Relaxed surfaces of PdAu3Mo7Ta (C2/m)

Miller indices refer to the conventional cell with roughly a = 9.0 Å, b = 6.3 Å, c = 13.8 Å, beta = 96.0°. A slab's termination, or an adsorbate's site, needn't be the most stable one. Unless it was free, the lattice is the bulk crystal's, which may come from another functional.

A (001) slab (6 Au, 14 Mo, 2 Pd and 2 Ta atoms), relaxed in RPBE:
24
Lattice="5.5684 0 0 1.8733 5.2438 0 0 0 26.2374" pbc="T T F"
Au 3.472 0.547 7.446
Au 1.684 3.086 7.446
Au 4.472 3.151 7.363
Pd 0.684 0.482 7.649
Mo 2.167 1.527 9.828
Mo 4.91 1.565 9.781
Mo 3.125 4.097 9.781
Mo 5.851 4.123 9.777
Ta 0.295 0.208 11.974
Mo 3.081 0.216 11.973
Mo 1.24 2.829 11.973
Mo 4.029 2.839 12.005
Mo 2.162 1.524 14.232
Mo 4.952 1.534 14.264
Mo 3.111 4.147 14.264
Ta 5.897 4.156 14.263
Mo 4.024 2.836 16.41
Mo 0.341 0.24 16.46
Mo 3.066 0.266 16.456
Mo 1.282 2.798 16.456
Pd 5.508 3.881 18.589
Au 4.508 1.277 18.791
Au 2.72 3.816 18.791
Au 1.72 1.212 18.874

A (001) slab with H added as an adsorbate (12 Au, 1 H, 28 Mo, 4 Pd and 4 Ta atoms), relaxed in RPBE with the first 24 atoms held:
49
Lattice="-3.695 5.2438 0 -7.4417 -5.2438 0 0 0 26.2374" pbc="T T F"
Au -8.538 -2.093 6.113
Au -2.97 -2.093 6.113
Au -5.758 -2.158 6.196
Au -7.664 0.547 6.196
Au -2.096 0.547 6.196
Au -3.885 3.086 6.196
Pd -6.758 -4.762 6.399
Pd -4.884 0.482 6.399
Mo -8.1 -3.679 8.531
Mo -9.885 -1.147 8.531
Mo -7.159 -1.121 8.527
Mo -4.316 -1.147 8.531
Mo -1.591 -1.121 8.527
Mo -6.227 1.565 8.531
Mo -5.274 -3.717 8.578
Mo -3.401 1.527 8.578
Ta -7.147 -5.036 10.724
Mo -6.201 -2.415 10.723
Mo -8.056 0.216 10.723
Ta -5.274 0.208 10.724
Mo -2.487 0.216 10.723
Mo -4.328 2.829 10.723
Mo -8.981 -2.404 10.755
Mo -3.412 -2.404 10.755
Mo -8.062 -3.711 13.018
Mo -9.901 -1.098 13.014
Ta -7.11 -1.089 13.007
Mo -4.327 -1.097 13.019
Ta -1.545 -1.088 13.003
Mo -8.975 1.522 12.986
Mo -6.185 1.534 13.012
Mo -3.412 1.52 12.993
Mo -8.967 -2.394 15.154
Mo -6.155 -2.447 15.193
Mo -10.826 0.21 15.232
Mo -5.261 0.202 15.23
Mo -8.056 0.259 15.202
Mo -2.504 0.262 15.208
Mo -7.08 2.839 15.152
Mo -4.296 2.81 15.193
Pd -7.492 -1.35 17.348
Pd -5.621 3.874 17.407
Au -4.729 -1.431 17.54
Au -1.052 1.291 17.536
Au -9.417 1.193 17.6
Au -3.828 1.188 17.591
Au -6.622 1.278 17.605
Au -2.83 3.793 17.551
H -6.272 2.719 18.617

A (001) slab with H added as an adsorbate (12 Au, 1 H, 28 Mo, 4 Pd and 4 Ta atoms), relaxed in RPBE with the first 24 atoms held:
49
Lattice="-3.695 5.2438 0 -7.4417 -5.2438 0 0 0 26.2374" pbc="T T F"
Au -8.538 -2.093 6.113
Au -2.97 -2.093 6.113
Au -5.758 -2.158 6.196
Au -7.664 0.547 6.196
Au -2.096 0.547 6.196
Au -3.885 3.086 6.196
Pd -6.758 -4.762 6.399
Pd -4.884 0.482 6.399
Mo -8.1 -3.679 8.531
Mo -9.885 -1.147 8.531
Mo -7.159 -1.121 8.527
Mo -4.316 -1.147 8.531
Mo -1.591 -1.121 8.527
Mo -6.227 1.565 8.531
Mo -5.274 -3.717 8.578
Mo -3.401 1.527 8.578
Ta -7.147 -5.036 10.724
Mo -6.201 -2.415 10.723
Mo -8.056 0.216 10.723
Ta -5.274 0.208 10.724
Mo -2.487 0.216 10.723
Mo -4.328 2.829 10.723
Mo -8.981 -2.404 10.755
Mo -3.412 -2.404 10.755
Mo -8.058 -3.71 13.015
Mo -5.283 -3.722 12.984
Mo -9.9 -1.096 13.015
Ta -7.109 -1.086 13.007
Mo -4.331 -1.097 13.015
Ta -1.542 -1.087 13.003
Mo -6.185 1.535 13.015
Mo -3.414 1.518 12.996
Mo -8.963 -2.392 15.146
Mo -3.391 -2.39 15.141
Mo -7.148 -5.037 15.247
Mo -6.156 -2.439 15.195
Mo -8.063 0.267 15.195
Mo -2.499 0.264 15.193
Mo -4.287 2.801 15.193
Mo -5.283 0.201 15.254
Pd -7.461 -1.334 17.339
Pd -1.9 -1.339 17.369
Au -1.074 1.327 17.547
Au -2.807 3.786 17.547
Au -5.747 -4.05 17.596
Au -4.703 -1.448 17.59
Au -3.859 1.205 17.594
Au -6.641 1.301 17.59
H -3.104 -2.187 18.447

A (001) slab with H added as an adsorbate (12 Au, 1 H, 28 Mo, 4 Pd and 4 Ta atoms), relaxed in RPBE with the first 24 atoms held:
49
Lattice="-3.695 5.2438 0 -7.4417 -5.2438 0 0 0 26.2374" pbc="T T F"
Au -8.538 -2.093 6.113
Au -2.97 -2.093 6.113
Au -5.758 -2.158 6.196
Au -7.664 0.547 6.196
Au -2.096 0.547 6.196
Au -3.885 3.086 6.196
Pd -6.758 -4.762 6.399
Pd -4.884 0.482 6.399
Mo -8.1 -3.679 8.531
Mo -9.885 -1.147 8.531
Mo -7.159 -1.121 8.527
Mo -4.316 -1.147 8.531
Mo -1.591 -1.121 8.527
Mo -6.227 1.565 8.531
Mo -5.274 -3.717 8.578
Mo -3.401 1.527 8.578
Ta -7.147 -5.036 10.724
Mo -6.201 -2.415 10.723
Mo -8.056 0.216 10.723
Ta -5.274 0.208 10.724
Mo -2.487 0.216 10.723
Mo -4.328 2.829 10.723
Mo -8.981 -2.404 10.755
Mo -3.412 -2.404 10.755
Mo -8.057 -3.71 13.015
Mo -5.283 -3.722 12.983
Mo -9.9 -1.1 13.013
Ta -7.107 -1.085 13.011
Mo -4.332 -1.104 13.014
Ta -1.545 -1.089 13.011
Mo -6.184 1.537 13.011
Mo -3.416 1.522 12.992
Mo -8.961 -2.403 15.145
Mo -7.098 2.841 15.148
Mo -7.12 -5.011 15.226
Mo -6.174 -2.433 15.223
Mo -8.063 0.279 15.183
Mo -2.508 0.265 15.191
Mo -4.296 2.806 15.217
Mo -5.266 0.206 15.258
Pd -7.502 -1.352 17.332
Pd -1.94 -1.332 17.343
Au -4.734 -1.418 17.539
Au -1.039 1.297 17.533
Au -2.851 3.801 17.528
Au -3.828 1.205 17.613
Au -6.601 1.285 17.606
Au -9.402 1.195 17.662
H -7.98 1.087 18.789

A (001) slab with CO added as an adsorbate (12 Au, 1 C, 28 Mo, 1 O, 4 Pd and 4 Ta atoms), relaxed in RPBE with the first 24 atoms held:
50
Lattice="-3.695 5.2438 0 -7.4417 -5.2438 0 0 0 26.2374" pbc="T T F"
Au -8.538 -2.093 6.113
Au -2.97 -2.093 6.113
Au -5.758 -2.158 6.196
Au -7.664 0.547 6.196
Au -2.096 0.547 6.196
Au -3.885 3.086 6.196
Pd -6.758 -4.762 6.399
Pd -4.884 0.482 6.399
Mo -8.1 -3.679 8.531
Mo -9.885 -1.147 8.531
Mo -7.159 -1.121 8.527
Mo -4.316 -1.147 8.531
Mo -1.591 -1.121 8.527
Mo -6.227 1.565 8.531
Mo -5.274 -3.717 8.578
Mo -3.401 1.527 8.578
Ta -7.147 -5.036 10.724
Mo -6.201 -2.415 10.723
Mo -8.056 0.216 10.723
Ta -5.274 0.208 10.724
Mo -2.487 0.216 10.723
Mo -4.328 2.829 10.723
Mo -8.981 -2.404 10.755
Mo -3.412 -2.404 10.755
Mo -8.062 -3.711 13.016
Mo -5.281 -3.721 12.986
Mo -9.902 -1.1 13.016
Ta -7.114 -1.089 13.014
Mo -4.328 -1.097 13.013
Ta -1.544 -1.088 13.004
Mo -6.184 1.537 13.013
Mo -3.409 1.522 12.989
Mo -7.123 -5.019 15.212
Mo -8.982 -2.406 15.171
Mo -6.155 -2.442 15.2
Mo -3.389 -2.388 15.157
Mo -5.248 0.226 15.213
Mo -2.493 0.247 15.216
Mo -8.064 0.269 15.199
Mo -4.302 2.813 15.216
Pd -7.498 -1.359 17.334
Au -4.728 -1.434 17.524
Au -6.634 1.275 17.523
Au -1.055 1.296 17.531
Au -2.83 3.812 17.532
Pd -1.928 -1.357 17.623
Au -9.417 1.209 17.618
Au -3.852 1.207 17.58
C -5.559 3.927 19.579
O -5.537 3.94 20.731

A (001) slab with CO added as an adsorbate (12 Au, 1 C, 28 Mo, 1 O, 4 Pd and 4 Ta atoms), relaxed in RPBE with the first 24 atoms held:
50
Lattice="-3.695 5.2438 0 -7.4417 -5.2438 0 0 0 26.2374" pbc="T T F"
Au -8.538 -2.093 6.113
Au -2.97 -2.093 6.113
Au -5.758 -2.158 6.196
Au -7.664 0.547 6.196
Au -2.096 0.547 6.196
Au -3.885 3.086 6.196
Pd -6.758 -4.762 6.399
Pd -4.884 0.482 6.399
Mo -8.1 -3.679 8.531
Mo -9.885 -1.147 8.531
Mo -7.159 -1.121 8.527
Mo -4.316 -1.147 8.531
Mo -1.591 -1.121 8.527
Mo -6.227 1.565 8.531
Mo -5.274 -3.717 8.578
Mo -3.401 1.527 8.578
Ta -7.147 -5.036 10.724
Mo -6.201 -2.415 10.723
Mo -8.056 0.216 10.723
Ta -5.274 0.208 10.724
Mo -2.487 0.216 10.723
Mo -4.328 2.829 10.723
Mo -8.981 -2.404 10.755
Mo -3.412 -2.404 10.755
Mo -8.057 -3.71 13.017
Mo -5.285 -3.724 12.994
Mo -9.9 -1.095 13.017
Ta -7.114 -1.089 12.995
Mo -4.332 -1.101 13.01
Ta -1.542 -1.087 13.014
Mo -6.19 1.534 13.01
Mo -3.411 1.52 12.99
Mo -8.97 -2.396 15.145
Mo -6.166 -2.435 15.209
Mo -3.406 -2.4 15.16
Mo -5.273 0.207 15.224
Mo -8.062 0.255 15.21
Mo -2.502 0.266 15.196
Mo -4.286 2.797 15.196
Mo -7.106 -5.007 15.262
Pd -7.514 -1.372 17.347
Pd -5.625 3.882 17.341
Au -4.724 -1.429 17.516
Au -6.628 1.274 17.517
Au -1.106 1.289 17.529
Au -2.854 3.766 17.53
Au -3.871 1.194 17.621
Au -5.768 -4.065 17.741
C -9.282 1.285 19.781
O -9.29 1.264 20.931
